Relaxed structures from a DFT study of an interstitial O2 molecule in amorphous In-Zn oxide (In:Zn = 5:1)

They can include metastable forms and reference structures, such as a clean host or a free molecule. Learned potentials proposed many of the starting structures, and made any amorphous part.

A periodic cell (In60O104Zn12, charge -2), relaxed in HSE06:
176
Lattice="13.2354 0 0 0 13.2354 0 0 0 13.2354" pbc="T T T"
O 10.93 3.046 0.034
O 3.381 4.358 0.128
Zn 0.039 6.381 0.344
In 6.83 6.266 0.424
O 0.752 11.682 0.561
O 8.303 1.83 0.707
In 7.582 13.11 0.656
In 12.86 3.056 0.779
O 4.83 6.945 0.866
O 9.078 8.615 0.913
O 11.295 10.486 0.851
O 6.669 4.171 1.095
In 4.029 8.909 1.088
O 5.559 12.918 1.113
O 0.096 1.041 1.226
O 11.207 6.262 1.189
In 11.17 8.476 1.321
Zn 4.854 3.566 1.389
O 1.557 6.362 1.408
O 3.479 2.112 1.52
O 1.875 9.279 1.486
In 12.069 12.38 1.461
O 3.95 10.916 1.726
O 6.328 9.389 1.836
Zn 2.414 4.735 1.863
In 7.774 2.966 2.449
O 0.959 3.567 2.361
In 1.874 11.215 2.421
O 10.503 0.044 2.471
O 7.012 6.701 2.538
O 7.774 12.044 2.456
In 8.117 8.513 2.704
In 4.454 0.752 2.789
In 1.591 1.589 2.788
O 11.476 3.543 2.758
O 4.143 4.727 2.845
In 1.352 7.756 2.88
In 5.859 11.173 2.891
O 2.577 13.042 2.939
In 10.467 5.473 2.95
In 4.992 6.563 3.089
O 12.488 8.232 3.06
O 3.472 7.915 3.313
O 13.1 11.89 3.275
O 5.926 2.295 3.362
O 8.688 4.557 3.396
In 10.797 1.742 3.598
O 9.546 7.284 3.751
O 8.703 1.748 3.877
In 9.353 12.174 3.854
O 13.027 1.684 4.042
O 1.481 9.748 4
O 10.482 10.445 4.05
In 12.549 10.048 4.207
O 3.122 2.059 4.318
In 13.033 3.865 4.261
O 0.845 5.848 4.302
O 5.42 12.826 4.302
Zn 4.276 3.563 4.39
O 7.811 9.642 4.369
In 7.937 6.064 4.623
O 5.024 10.091 4.565
In 6.974 0.998 4.812
O 11.353 5.3 4.842
O 5.949 6.676 5.034
In 3.142 9.149 5.073
In 12.872 13.082 5.082
O 10.827 0.267 5.222
In 12.56 6.905 5.336
In 9.62 9.154 5.469
O 8.083 12.6 5.48
In 6.339 8.738 5.631
O 3.744 4.878 5.707
O 11.698 8.661 5.844
Zn 2.276 1.978 6.033
O 1.395 7.808 5.987
O 13.077 11.128 5.976
Zn 5.074 11.515 5.987
O 0.929 3.481 6.112
O 1.278 0.349 6.245
In 1.79 5.486 6.228
O 8.281 7.691 6.154
O 11.237 2.971 6.288
Zn 10.176 4.564 6.341
O 6.4 2.293 6.369
O 8.176 4.912 6.403
O 4.271 8.168 6.564
O 3.248 10.719 6.595
In 4.803 6.154 6.934
In 10.301 1.225 7.019
O 13.077 5.825 7.106
O 6.579 10.165 7.062
In 1.618 11.816 7.122
O 1.231 8.487 7.264
O 9.717 10.316 7.254
In 8.018 11.667 7.365
In 12.611 9.645 7.482
O 5.58 12.579 7.587
In 5.226 1.322 7.734
O 3.321 2.035 7.744
In 12.822 3.001 7.742
In 7.226 3.611 7.835
In 8.347 6.643 7.911
O 12.154 0.973 8.014
O 10.242 5.691 7.997
Zn 3.604 9.302 8.007
O 9.031 0.07 8.145
O 2.82 5.775 8.059
O 6.228 7.135 8.215
O 9.165 2.82 8.267
O 5.258 4.5 8.435
O 0.179 11.245 8.569
In 12.036 6.3 8.799
Zn 6.722 9.223 8.833
O 11.564 8.515 8.925
In 3.267 3.862 9.038
O 2.797 12.373 8.978
O 1.212 2.883 9.158
Zn 4.777 11.82 9.238
O 6.543 1.897 9.276
In 9.762 9.828 9.309
O 7.854 5.114 9.359
O 8.445 8.122 9.426
O 4.962 9.89 9.381
O 12.076 4.143 9.459
O 7.852 10.872 9.457
In 2.159 1.037 9.581
In 2.157 6.974 9.638
O 2.4 9.07 9.571
In 9.869 4.262 9.694
In 11.878 13.063 9.74
In 8.611 1.333 9.755
In 5.955 5.931 9.943
In 1.488 11.057 10.171
O 0.175 6.836 10.261
O 10.739 11.431 10.264
O 3.66 2.22 10.419
O 10.636 1.319 10.453
O 4.229 7.039 10.481
O 0.604 13.17 10.622
O 2.36 5.04 10.69
Zn 5.513 1.256 10.885
In 0.509 4.012 10.904
O 10.552 6.031 10.869
Zn 7.363 11.961 10.944
In 12.186 8.401 11.005
O 5.431 12.534 10.964
In 4.019 9.147 11.091
O 8.832 3.124 11.207
O 13.234 10.133 11.272
In 8.925 7.308 11.371
O 10.196 9.023 11.441
O 8.059 0.447 11.606
O 2.744 10.794 11.827
O 5.879 5.21 11.871
O 7.085 7.819 12.147
O 1.068 2.466 12.293
In 10.385 11.071 12.312
O 2.99 0.317 12.447
In 9.946 1.445 12.439
In 7.169 3.497 12.375
In 3.724 6.108 12.382
O 5.517 2.271 12.49
O 2.856 8.085 12.524
In 3.324 2.393 12.586
O 12.817 4.787 12.631
O 5.213 10.002 12.621
In 0.947 0.251 12.694
O 8.216 11.305 12.697
In 10.627 5.019 12.772
O 8.631 5.598 12.774
O 11.139 12.981 12.838
In 1.118 9.671 12.912
In 4.283 11.968 12.891
O 12.706 8.13 13.047
In 7.227 9.574 13.202
